Relaxed surfaces of Al2CdSnAs4 (I-4)

Miller indices refer to the conventional cell with roughly a = 5.9 Å, c = 11.7 Å. A slab's termination, or an adsorbate's site, needn't be the most stable one. Unless it was free, the lattice is the bulk crystal's, which may come from another functional.

A (110) slab (6 Al, 12 As, 3 Cd and 3 Sn atoms), relaxed in r2SCAN with the first 8 atoms held:
24
Lattice="7.1886 0 0 -2.3792 6.7835 0 0 0 24.9767" pbc="T T F"
As 4.867 4.312 11.348
Al 0 0 11.454
Sn 2.405 3.392 11.454
As 2.351 0.763 11.56
As 5.923 0.767 13.436
Al 3.594 0 13.533
Cd -1.19 3.392 13.533
As 1.262 4.332 13.629
As 2.508 0.872 6.83
As 4.892 4.079 7.161
Al 2.699 3.108 7.784
Sn -2.037 6.629 7.751
Cd 3.473 0.051 9.264
Al 5.971 3.408 9.324
As 1.129 4.181 9.268
As 5.967 0.943 9.485
As 2.451 0.941 15.477
Sn 0.002 0.011 15.66
Al 2.344 3.409 15.715
As 4.717 4.167 15.716
Al -0.811 3.157 17.163
Cd 1.532 6.513 17.283
As 1.311 3.992 17.821
As 6.198 0.863 17.887

A (100) slab (8 Al, 16 As, 4 Cd and 4 Sn atoms), relaxed in r2SCAN:
32
Lattice="5.8799 0 0 0 11.7285 0 0 0 26.1264" pbc="T T F"
As 3.711 2.005 7.206
As 1.884 3.745 7.303
Al 5.767 2.797 8.597
Sn 2.632 11.696 8.636
Cd 0.71 9.596 8.871
Al 2.632 5.247 9.043
As 4.627 4.431 10.036
As 1.637 7.299 10.015
As 1.154 1.455 10.218
As 4.39 10.318 10.168
Cd 2.9 2.955 11.487
Al 3.029 8.762 11.514
Al 5.797 11.69 11.65
Sn 0.059 5.948 11.68
As 1.473 10.214 12.88
As 4.504 1.533 13.044
As 4.316 7.397 13.083
As 1.466 4.35 13.246
Sn 2.881 0.084 14.446
Al 3.023 5.826 14.476
Al 5.791 2.898 14.613
Cd 0.04 8.819 14.64
As 1.786 7.32 15.909
As 4.43 4.454 15.958
As 1.303 1.435 16.111
As 4.193 10.295 16.091
Al 0.308 11.111 17.083
Cd 2.23 3.731 17.255
Sn 0.308 5.832 17.491
Al 3.053 8.661 17.53
As 1.056 9.609 18.823
As 5.109 7.869 18.921

A (102) slab (10 Al, 20 As, 5 Cd and 5 Sn atoms), relaxed in r2SCAN with the first 8 atoms held:
40
Lattice="5.8799 0 0 0 16.6088 0 0 0 22.8865" pbc="T T F"
As 1.477 6.3 11.342
As 1.613 2.057 11.463
Cd 0 4.13 11.451
Al 0 8.282 11.451
As 1.327 10.37 11.453
Al 0 12.434 11.451
As 1.463 14.402 11.544
Sn 0 16.587 11.451
As 1.389 14.544 6.897
As 1.745 10.583 7.032
As 1.703 6.14 7.133
As 1.641 1.93 7.236
Cd 0.44 8.402 7.655
Al 0.446 12.511 7.764
Al 0.382 16.508 7.783
Sn 0.367 4.094 7.888
Cd 2.772 14.499 9.187
As 4.38 0.022 9.289
Al 2.88 6.261 9.295
Sn 2.949 10.371 9.337
Al 2.933 2.008 9.364
As 4.18 4.145 9.409
As 4.41 8.182 9.435
As 4.51 12.494 9.411
As 4.356 12.497 13.403
Sn 2.966 6.197 13.524
As 4.49 8.331 13.499
Al 2.851 2.024 13.641
As 4.371 3.995 13.594
Al 2.916 14.538 13.577
As 4.276 16.605 13.574
Cd 2.797 10.369 13.686
Al 0.429 4.112 15.046
Al 0.378 8.251 15.124
Sn 0.41 12.404 15.142
Cd 0.458 16.572 15.216
As 1.542 6.205 15.739
As 1.674 2.21 15.754
As 1.85 14.404 15.815
As 1.436 10.223 16.039

A (121) slab (8 Al, 16 As, 4 Cd and 4 Sn atoms), relaxed in r2SCAN with the first 12 atoms held:
32
Lattice="7.1886 0 0 0.0255 10.9919 0 0 0 24.3816" pbc="T T F"
Cd 5.999 5.499 10.397
As 3.548 4.592 10.664
Al 4.809 9.425 11.039
As 2.458 8.678 11.229
Al 3.594 2.359 11.68
As 1.266 1.685 12.06
Sn 2.405 6.285 12.322
As 7.131 5.473 12.768
Cd 1.215 10.211 12.963
As 5.953 9.304 13.23
Al 7.189 3.145 13.605
As 4.838 2.399 13.795
Sn 4.932 6.838 7.374
As 2.248 6.992 7.494
As 0.894 10.779 7.858
Cd 3.216 0.399 8.418
As 7.042 3.9 8.441
Al 1.88 5.076 8.877
Al 1.208 8.591 9.062
As 6.02 8.034 9.464
Sn 0.134 1.607 9.654
As 4.868 0.795 10.268
Al 6.006 7.15 14.339
As 3.617 6.327 14.706
Sn 5.023 10.986 14.878
Cd 3.054 3.728 15.209
As 2.592 10.291 15.349
Al 2.037 7.997 15.575
As 0.689 3.098 15.994
Al 0.854 0.726 16.156
As 7.023 7.799 16.549
As 6.364 10.186 17.036

A (103) slab (8 Al, 16 As, 4 Cd and 4 Sn atoms), relaxed in r2SCAN with the first 12 atoms held:
32
Lattice="5.8799 0 0 -2.9399 10.5915 0 0 0 27.0002" pbc="T T F"
Sn 2.94 4.046 11.259
As -1.327 6.082 11.679
Cd 2.94 8.117 12.073
As -1.463 10.267 12.392
Al 0 1.597 12.887
As 1.327 3.645 13.299
Al 0 5.669 13.701
As 1.463 7.58 14.179
Sn 0 9.741 14.515
As 4.553 1.185 14.934
Cd 2.94 3.221 15.329
As -1.463 5.37 15.648
Sn 3.156 9.279 7.418
As -1.237 6.907 7.49
As 2.057 0.465 8.158
Al 2.788 6.564 8.824
Cd 0.372 2.08 9.127
As 1.44 4.622 9.154
Al -0.065 6.578 9.614
As 1.51 8.495 9.898
Al -0.001 10.506 10.319
As 4.397 1.855 10.932
Al 2.891 7.18 16.207
As -1.711 9.317 16.575
Al -0.14 0.781 17.05
As 1.293 2.737 17.383
Sn -0.01 4.997 17.779
Cd 0.026 9.79 18.37
As 2.024 6.585 18.489
Al 3.25 2.779 18.745
As 4.64 0.841 19.272
As 3.763 5.071 19.505
